Relaxed structures: Fm-3m LiCl(100) on P-4m2 CdZnTe2(100) [zincblende (110)]

9 cells of LiCl(100) on 4 of CdZnTe2(100), with [01-2] along [021]; the film is strained by +1.4% and −4.1% in the plane and +1.1% along its normal. The learned potential PET-MAD placed the film on the substrate, for up to three pairs of terminations. DFT then relaxed up to 6 Å on each side of the interface, with the rest of the substrate held and the rest of the film rigid, and the same atoms of each slab alone.

The interface (20 Cd, 72 Cl, 72 Li, 40 Te and 20 Zn atoms), relaxed in r2SCAN+rVV10:
224
Lattice="8.861 6.3806 0 -8.861 6.3806 0 0 0 56" pbc="T T F"
Te -0.002 1.645 7.276
Te -4.432 8.025 7.276
Te -0.002 8.025 7.276
Te 4.429 8.025 7.276
Zn -2.219 2.778 8.065
Zn 2.212 2.778 8.065
Zn -2.219 9.159 8.065
Zn 2.212 9.159 8.065
Cd 0.002 0.088 9.62
Cd -4.429 6.468 9.62
Cd 0.001 6.468 9.62
Cd 4.432 6.468 9.62
Te -2.216 4.718 9.79
Te 2.215 4.718 9.79
Te -2.216 11.098 9.79
Te 2.215 11.098 9.79
Te 0 1.727 11.945
Zn -2.215 3.19 11.945
Zn 2.215 3.19 11.945
Te -4.431 8.108 11.945
Te 0 8.108 11.945
Te 4.431 8.108 11.945
Zn -2.215 9.571 11.945
Zn 2.215 9.571 11.945
Cd 0 0 14.16
Te -2.215 4.653 14.16
Te 2.215 4.653 14.16
Cd -4.431 6.381 14.16
Cd 0 6.381 14.16
Cd 4.431 6.381 14.16
Te -2.215 11.034 14.16
Te 2.215 11.034 14.16
Te 0 1.727 16.375
Zn -2.215 3.19 16.375
Zn 2.215 3.19 16.375
Te -4.431 8.108 16.375
Te 0 8.108 16.375
Te 4.431 8.108 16.375
Zn -2.215 9.571 16.375
Zn 2.215 9.571 16.375
Cd 0 0 18.59
Te -2.215 4.653 18.59
Te 2.215 4.653 18.59
Cd -4.431 6.381 18.59
Cd 0 6.381 18.59
Cd 4.431 6.381 18.59
Te -2.215 11.034 18.59
Te 2.215 11.034 18.59
Te 0 1.727 20.806
Zn -2.215 3.19 20.806
Zn 2.215 3.19 20.806
Te -4.431 8.108 20.806
Te 0 8.108 20.806
Te 4.431 8.108 20.806
Zn -2.215 9.571 20.806
Zn 2.215 9.571 20.806
Te -2.214 4.637 23.028
Te 2.215 4.654 23.009
Cd -8.857 6.378 23.006
Cd -4.43 6.365 22.994
Cd -0.005 6.376 23.002
Cd 4.432 6.387 23.012
Te -2.217 11.033 23.015
Te 2.214 11.018 23.031
Te -0.006 1.73 25.234
Zn 2.211 3.222 25.246
Te -4.44 8.12 25.2
Te -0.006 8.121 25.215
Te 4.426 8.116 25.241
Zn -2.215 3.215 25.287
Zn -2.223 9.597 25.255
Zn 2.208 9.592 25.29
Cd 4.42 5.948 26.934
Cd -4.448 5.971 26.903
Cd -0.007 5.962 26.909
Cd -0.018 12.339 26.947
Te 2.192 4.467 27.533
Te -2.237 10.832 27.546
Te -2.233 4.508 27.559
Te 2.204 10.869 27.567
Cl -7.362 6.857 30.649
Cl -2.428 7.539 30.635
Cl -1.426 2.537 30.745
Cl 0.495 5.432 30.74
Cl 5.42 6.152 30.697
Cl 2.498 8.217 30.675
Li 1.032 2.941 30.848
Cl 3.513 3.27 30.792
Cl -4.403 4.715 30.77
Li -1.947 5.033 30.817
Li -2.895 10.017 30.786
Cl -0.432 10.381 30.787
Li 2.015 10.705 30.778
Li 2.97 5.749 30.887
Li 7.904 6.478 30.928
Li -4.893 7.201 30.927
Li 0.027 7.917 30.909
Li 4.954 8.621 30.89
Li -1.439 2.584 33.268
Cl 1.021 2.929 33.325
Li 3.492 3.29 33.285
Li -4.401 4.702 33.284
Cl -1.94 5.064 33.319
Li 0.513 5.409 33.281
Cl 2.981 5.773 33.333
Li 5.439 6.116 33.273
Cl 7.909 6.478 33.343
Li -7.352 6.828 33.264
Cl -4.889 7.184 33.341
Li -2.428 7.544 33.252
Cl 0.031 7.892 33.335
Li 2.494 8.256 33.255
Cl 4.953 8.6 33.332
Cl -2.911 10.021 33.316
Li -0.451 10.377 33.287
Cl 2.006 10.733 33.314
Cl -1.444 2.577 35.881
Li 1.018 2.932 35.881
Cl 3.479 3.286 35.881
Cl -4.397 4.704 35.881
Li -1.936 5.059 35.881
Cl 0.526 5.413 35.881
Li 2.987 5.768 35.881
Cl 5.448 6.122 35.881
Li 7.91 6.477 35.881
Cl -7.351 6.831 35.881
Li -4.89 7.186 35.881
Cl -2.428 7.54 35.881
Li 0.033 7.895 35.881
Cl 2.495 8.249 35.881
Li 4.956 8.604 35.881
Li -2.92 10.021 35.881
Cl -0.459 10.376 35.881
Li 2.002 10.73 35.881
Li -1.444 2.577 38.45
Cl 1.018 2.932 38.45
Li 3.479 3.286 38.45
Li -4.397 4.704 38.45
Cl -1.936 5.059 38.45
Li 0.526 5.413 38.45
Cl 2.987 5.768 38.45
Li 5.448 6.122 38.45
Cl 7.91 6.477 38.45
Li -7.351 6.831 38.45
Cl -4.89 7.186 38.45
Li -2.428 7.54 38.45
Cl 0.033 7.895 38.45
Li 2.495 8.249 38.45
Cl 4.956 8.604 38.45
Cl -2.92 10.021 38.45
Li -0.459 10.376 38.45
Cl 2.002 10.73 38.45
Cl -1.444 2.577 41.018
Li 1.018 2.932 41.018
Cl 3.479 3.286 41.018
Cl -4.397 4.704 41.018
Li -1.936 5.059 41.018
Cl 0.526 5.413 41.018
Li 2.987 5.768 41.018
Cl 5.448 6.122 41.018
Li 7.91 6.477 41.018
Cl -7.351 6.831 41.018
Li -4.89 7.186 41.018
Cl -2.428 7.54 41.018
Li 0.033 7.895 41.018
Cl 2.495 8.249 41.018
Li 4.956 8.604 41.018
Li -2.92 10.021 41.018
Cl -0.459 10.376 41.018
Li 2.002 10.73 41.018
Li -1.444 2.577 43.586
Cl 1.018 2.932 43.586
Li 3.479 3.286 43.586
Li -4.397 4.704 43.586
Cl -1.936 5.059 43.586
Li 0.526 5.413 43.586
Cl 2.987 5.768 43.586
Li 5.448 6.122 43.586
Cl 7.91 6.477 43.586
Li -7.351 6.831 43.586
Cl -4.89 7.186 43.586
Li -2.428 7.54 43.586
Cl 0.033 7.895 43.586
Li 2.495 8.249 43.586
Cl 4.956 8.604 43.586
Cl -2.92 10.021 43.586
Li -0.459 10.376 43.586
Cl 2.002 10.73 43.586
Cl -1.443 2.577 46.125
Cl 3.48 3.286 46.125
Cl -4.397 4.704 46.125
Cl 0.526 5.413 46.125
Cl 5.449 6.122 46.125
Cl -7.35 6.83 46.125
Cl -2.428 7.54 46.125
Cl 2.495 8.248 46.125
Cl -0.458 10.375 46.125
Li 1.024 2.938 46.193
Li -1.929 5.064 46.193
Li 2.994 5.773 46.193
Li 7.916 6.482 46.193
Li -4.883 7.191 46.193
Li 0.04 7.9 46.193
Li 4.963 8.609 46.193
Li -2.914 10.027 46.193
Li 2.009 10.736 46.193
Li -1.442 2.581 48.569
Li 3.481 3.29 48.569
Li -4.396 4.708 48.569
Li 0.527 5.417 48.569
Li 5.45 6.126 48.569
Li -7.35 6.835 48.569
Li -2.427 7.544 48.569
Li 2.496 8.253 48.569
Li -0.458 10.38 48.569
Cl 1.019 2.932 48.748
Cl -1.934 5.059 48.748
Cl 2.989 5.768 48.748
Cl 7.911 6.476 48.748
Cl -4.888 7.186 48.748
Cl 0.035 7.894 48.748
Cl 4.958 8.603 48.748
Cl -2.919 10.021 48.748
Cl 2.004 10.73 48.748

The strained slab of Fm-3m LiCl(100) alone (72 Cl and 72 Li atoms), relaxed in r2SCAN+rVV10:
144
Lattice="8.861 6.3806 0 -8.861 6.3806 0 0 0 32" pbc="T T F"
Cl -1.446 2.575 6.986
Cl 3.477 3.284 6.986
Cl -4.398 4.703 6.984
Cl 0.525 5.411 6.987
Cl 5.442 6.127 6.985
Cl -7.352 6.83 6.986
Cl -2.429 7.538 6.984
Cl 2.487 8.253 6.987
Cl -0.467 10.377 6.985
Li 1.015 2.933 7.178
Li -1.935 5.06 7.176
Li 2.984 5.764 7.176
Li 7.903 6.484 7.177
Li -4.887 7.181 7.178
Li 0.025 7.907 7.177
Li 4.953 8.604 7.177
Li -2.923 10.023 7.177
Li 2.002 10.733 7.176
Li -1.448 2.582 9.533
Li 3.474 3.289 9.526
Li -4.401 4.705 9.532
Li 0.525 5.416 9.524
Li 5.445 6.126 9.534
Li -7.356 6.828 9.525
Li -2.436 7.54 9.534
Li 2.489 8.251 9.523
Li -0.465 10.375 9.529
Cl 1.016 2.929 9.609
Cl -1.936 5.06 9.609
Cl 2.985 5.769 9.61
Cl 7.907 6.479 9.61
Cl -4.892 7.184 9.609
Cl 0.029 7.896 9.608
Cl 4.951 8.604 9.61
Cl -2.925 10.022 9.611
Cl 1.998 10.731 9.609
Cl -1.448 2.578 12.149
Li 1.014 2.932 12.149
Cl 3.475 3.287 12.149
Cl -4.401 4.705 12.149
Li -1.94 5.059 12.149
Cl 0.521 5.414 12.149
Li 2.983 5.768 12.149
Cl 5.444 6.123 12.149
Li 7.906 6.477 12.149
Cl -7.355 6.832 12.149
Li -4.894 7.186 12.149
Cl -2.432 7.541 12.149
Li 0.029 7.895 12.149
Cl 2.491 8.25 12.149
Li 4.952 8.604 12.149
Li -2.925 10.022 12.149
Cl -0.463 10.377 12.149
Li 1.998 10.731 12.149
Li -1.448 2.578 14.717
Cl 1.014 2.932 14.717
Li 3.475 3.287 14.717
Li -4.401 4.705 14.717
Cl -1.94 5.059 14.717
Li 0.521 5.414 14.717
Cl 2.983 5.768 14.717
Li 5.444 6.123 14.717
Cl 7.906 6.477 14.717
Li -7.355 6.832 14.717
Cl -4.894 7.186 14.717
Li -2.432 7.541 14.717
Cl 0.029 7.895 14.717
Li 2.491 8.25 14.717
Cl 4.952 8.604 14.717
Cl -2.925 10.022 14.717
Li -0.463 10.377 14.717
Cl 1.998 10.731 14.717
Cl -1.448 2.578 17.285
Li 1.014 2.932 17.285
Cl 3.475 3.287 17.285
Cl -4.401 4.705 17.285
Li -1.94 5.059 17.285
Cl 0.521 5.414 17.285
Li 2.983 5.768 17.285
Cl 5.444 6.123 17.285
Li 7.906 6.477 17.285
Cl -7.355 6.832 17.285
Li -4.894 7.186 17.285
Cl -2.432 7.541 17.285
Li 0.029 7.895 17.285
Cl 2.491 8.25 17.285
Li 4.952 8.604 17.285
Li -2.925 10.022 17.285
Cl -0.463 10.377 17.285
Li 1.998 10.731 17.285
Li -1.448 2.578 19.853
Cl 1.014 2.932 19.853
Li 3.475 3.287 19.853
Li -4.401 4.705 19.853
Cl -1.94 5.059 19.853
Li 0.521 5.414 19.853
Cl 2.983 5.768 19.853
Li 5.444 6.123 19.853
Cl 7.906 6.477 19.853
Li -7.355 6.832 19.853
Cl -4.894 7.186 19.853
Li -2.432 7.541 19.853
Cl 0.029 7.895 19.853
Li 2.491 8.25 19.853
Cl 4.952 8.604 19.853
Cl -2.925 10.022 19.853
Li -0.463 10.377 19.853
Cl 1.998 10.731 19.853
Cl -1.447 2.577 22.393
Cl 3.476 3.286 22.393
Cl -4.401 4.704 22.393
Cl 0.522 5.413 22.393
Cl 5.445 6.122 22.393
Cl -7.354 6.831 22.393
Cl -2.432 7.54 22.393
Cl 2.491 8.249 22.393
Cl -0.462 10.376 22.393
Li 1.02 2.938 22.46
Li -1.933 5.065 22.46
Li 2.99 5.774 22.46
Li 7.912 6.483 22.46
Li -4.887 7.192 22.46
Li 0.036 7.901 22.46
Li 4.959 8.61 22.46
Li -2.918 10.028 22.46
Li 2.005 10.737 22.46
Li -1.446 2.582 24.836
Li 3.477 3.291 24.836
Li -4.4 4.708 24.836
Li 0.523 5.417 24.836
Li 5.446 6.126 24.836
Li -7.354 6.835 24.836
Li -2.431 7.544 24.836
Li 2.492 8.253 24.836
Li -0.462 10.38 24.836
Cl 1.015 2.932 25.016
Cl -1.938 5.059 25.016
Cl 2.985 5.768 25.016
Cl 7.907 6.477 25.016
Cl -4.892 7.186 25.016
Cl 0.031 7.895 25.016
Cl 4.954 8.604 25.016
Cl -2.923 10.022 25.016
Cl 2 10.731 25.016

The interface (20 Cd, 72 Cl, 72 Li, 40 Te and 20 Zn atoms), relaxed in r2SCAN+rVV10:
224
Lattice="8.861 6.3806 0 -8.861 6.3806 0 0 0 56" pbc="T T F"
Te -2.219 4.465 7.271
Te 2.211 4.465 7.271
Te -2.219 10.846 7.271
Te 2.211 10.846 7.271
Cd -4.434 5.92 7.99
Cd -0.004 5.92 7.99
Cd 4.427 5.92 7.99
Cd -0.004 12.3 7.99
Te -0.003 1.747 9.636
Zn -2.218 3.23 9.577
Zn 2.213 3.23 9.577
Te -4.434 8.128 9.636
Te -0.003 8.128 9.636
Te 4.428 8.128 9.636
Zn -2.218 9.61 9.577
Zn 2.213 9.61 9.577
Cd 0 0 11.84
Te -2.215 4.653 11.84
Te 2.215 4.653 11.84
Cd -4.431 6.381 11.84
Cd 0 6.381 11.84
Cd 4.431 6.381 11.84
Te -2.215 11.034 11.84
Te 2.215 11.034 11.84
Te 0 1.727 14.055
Zn -2.215 3.19 14.055
Zn 2.215 3.19 14.055
Te -4.431 8.108 14.055
Te 0 8.108 14.055
Te 4.431 8.108 14.055
Zn -2.215 9.571 14.055
Zn 2.215 9.571 14.055
Cd 0 0 16.271
Te -2.215 4.653 16.271
Te 2.215 4.653 16.271
Cd -4.431 6.381 16.271
Cd 0 6.381 16.271
Cd 4.431 6.381 16.271
Te -2.215 11.034 16.271
Te 2.215 11.034 16.271
Te 0 1.727 18.486
Zn -2.215 3.19 18.486
Zn 2.215 3.19 18.486
Te -4.431 8.108 18.486
Te 0 8.108 18.486
Te 4.431 8.108 18.486
Zn -2.215 9.571 18.486
Zn 2.215 9.571 18.486
Cd 0 0 20.701
Te -2.215 4.653 20.701
Te 2.215 4.653 20.701
Cd -4.431 6.381 20.701
Cd 0 6.381 20.701
Cd 4.431 6.381 20.701
Te -2.215 11.034 20.701
Te 2.215 11.034 20.701
Te -0.006 1.7 22.94
Zn -2.223 3.165 22.873
Zn 2.209 3.173 22.882
Te -4.439 8.079 22.946
Zn -2.22 9.543 22.877
Zn 2.209 9.534 22.868
Te -0.006 8.067 22.96
Te 4.427 8.068 22.956
Te -2.216 4.701 25.039
Te 2.205 11.065 25.036
Te 2.211 4.681 25.074
Te -2.23 11.048 25.068
Cd -0.013 0.025 25.231
Cd -4.441 6.412 25.247
Cd 0.004 6.421 25.287
Cd 4.43 6.417 25.276
Zn 2.194 2.732 26.785
Zn -2.224 2.768 26.756
Zn -2.24 9.122 26.809
Zn 2.2 9.159 26.787
Te -0.034 1.612 27.531
Te -4.462 7.979 27.561
Te -0.009 8.033 27.581
Te 4.421 8.052 27.554
Cl 3.432 3.369 30.725
Cl -4.426 4.747 30.651
Cl 0.501 5.432 30.69
Cl 5.437 6.148 30.749
Cl -0.492 10.452 30.672
Cl -1.505 2.646 30.76
Cl -7.349 6.88 30.769
Li -4.898 7.233 30.807
Cl -2.443 7.598 30.763
Li 0.005 7.919 30.81
Cl 2.444 8.307 30.765
Li 0.977 2.977 30.911
Li -1.969 5.119 30.905
Li 2.96 5.828 30.897
Li 7.897 6.536 30.859
Li 4.908 8.637 30.852
Li -2.95 10.083 30.93
Li 1.972 10.796 30.918
Li -1.485 2.626 33.291
Cl 0.984 2.987 33.342
Li 3.446 3.334 33.279
Li -4.427 4.76 33.255
Cl -1.968 5.112 33.336
Li 0.495 5.471 33.265
Cl 2.955 5.82 33.338
Li 5.425 6.181 33.279
Cl 7.887 6.527 33.33
Li -7.368 6.887 33.288
Cl -4.91 7.236 33.319
Li -2.454 7.593 33.292
Cl 0.002 7.948 33.32
Li 2.456 8.3 33.294
Cl 4.918 8.66 33.329
Cl -2.948 10.074 33.346
Li -0.488 10.427 33.261
Cl 1.974 10.783 33.339
Cl -1.473 2.63 35.887
Li 0.988 2.984 35.887
Cl 3.45 3.339 35.887
Cl -4.427 4.757 35.887
Li -1.965 5.111 35.887
Cl 0.496 5.466 35.887
Li 2.957 5.82 35.887
Cl 5.419 6.175 35.887
Li 7.88 6.529 35.887
Cl -7.38 6.884 35.887
Li -4.919 7.238 35.887
Cl -2.458 7.593 35.887
Li 0.004 7.947 35.887
Cl 2.465 8.302 35.887
Li 4.927 8.656 35.887
Li -2.95 10.074 35.887
Cl -0.488 10.428 35.887
Li 1.973 10.783 35.887
Li -1.473 2.63 38.455
Cl 0.988 2.984 38.455
Li 3.45 3.339 38.455
Li -4.427 4.757 38.455
Cl -1.965 5.111 38.455
Li 0.496 5.466 38.455
Cl 2.957 5.82 38.455
Li 5.419 6.175 38.455
Cl 7.88 6.529 38.455
Li -7.38 6.884 38.455
Cl -4.919 7.238 38.455
Li -2.458 7.593 38.455
Cl 0.004 7.947 38.455
Li 2.465 8.302 38.455
Cl 4.927 8.656 38.455
Cl -2.95 10.074 38.455
Li -0.488 10.428 38.455
Cl 1.973 10.783 38.455
Cl -1.473 2.63 41.023
Li 0.988 2.984 41.023
Cl 3.45 3.339 41.023
Cl -4.427 4.757 41.023
Li -1.965 5.111 41.023
Cl 0.496 5.466 41.023
Li 2.957 5.82 41.023
Cl 5.419 6.175 41.023
Li 7.88 6.529 41.023
Cl -7.38 6.884 41.023
Li -4.919 7.238 41.023
Cl -2.458 7.593 41.023
Li 0.004 7.947 41.023
Cl 2.465 8.302 41.023
Li 4.927 8.656 41.023
Li -2.95 10.074 41.023
Cl -0.488 10.428 41.023
Li 1.973 10.783 41.023
Li -1.473 2.63 43.591
Cl 0.988 2.984 43.591
Li 3.45 3.339 43.591
Li -4.427 4.757 43.591
Cl -1.965 5.111 43.591
Li 0.496 5.466 43.591
Cl 2.957 5.82 43.591
Li 5.419 6.175 43.591
Cl 7.88 6.529 43.591
Li -7.38 6.884 43.591
Cl -4.919 7.238 43.591
Li -2.458 7.593 43.591
Cl 0.004 7.947 43.591
Li 2.465 8.302 43.591
Cl 4.927 8.656 43.591
Cl -2.95 10.074 43.591
Li -0.488 10.428 43.591
Cl 1.973 10.783 43.591
Cl -1.472 2.629 46.131
Cl 3.45 3.338 46.131
Cl -4.426 4.756 46.131
Cl 0.497 5.465 46.131
Cl 5.419 6.174 46.131
Cl -7.38 6.883 46.131
Cl -2.457 7.592 46.131
Cl 2.466 8.301 46.131
Cl -0.488 10.428 46.131
Li 0.995 2.99 46.198
Li -1.959 5.117 46.198
Li 2.964 5.826 46.198
Li 7.887 6.535 46.198
Li -4.912 7.244 46.198
Li 0.011 7.953 46.198
Li 4.933 8.662 46.198
Li -2.943 10.08 46.198
Li 1.98 10.789 46.198
Li -1.472 2.633 48.574
Li 3.451 3.342 48.574
Li -4.425 4.76 48.574
Li 0.497 5.469 48.574
Li 5.42 6.178 48.574
Li -7.379 6.887 48.574
Li -2.456 7.596 48.574
Li 2.466 8.305 48.574
Li -0.487 10.432 48.574
Cl 0.99 2.984 48.754
Cl -1.964 5.111 48.754
Cl 2.959 5.82 48.754
Cl 7.882 6.529 48.754
Cl -4.917 7.238 48.754
Cl 0.006 7.947 48.754
Cl 4.928 8.656 48.754
Cl -2.948 10.074 48.754
Cl 1.975 10.783 48.754
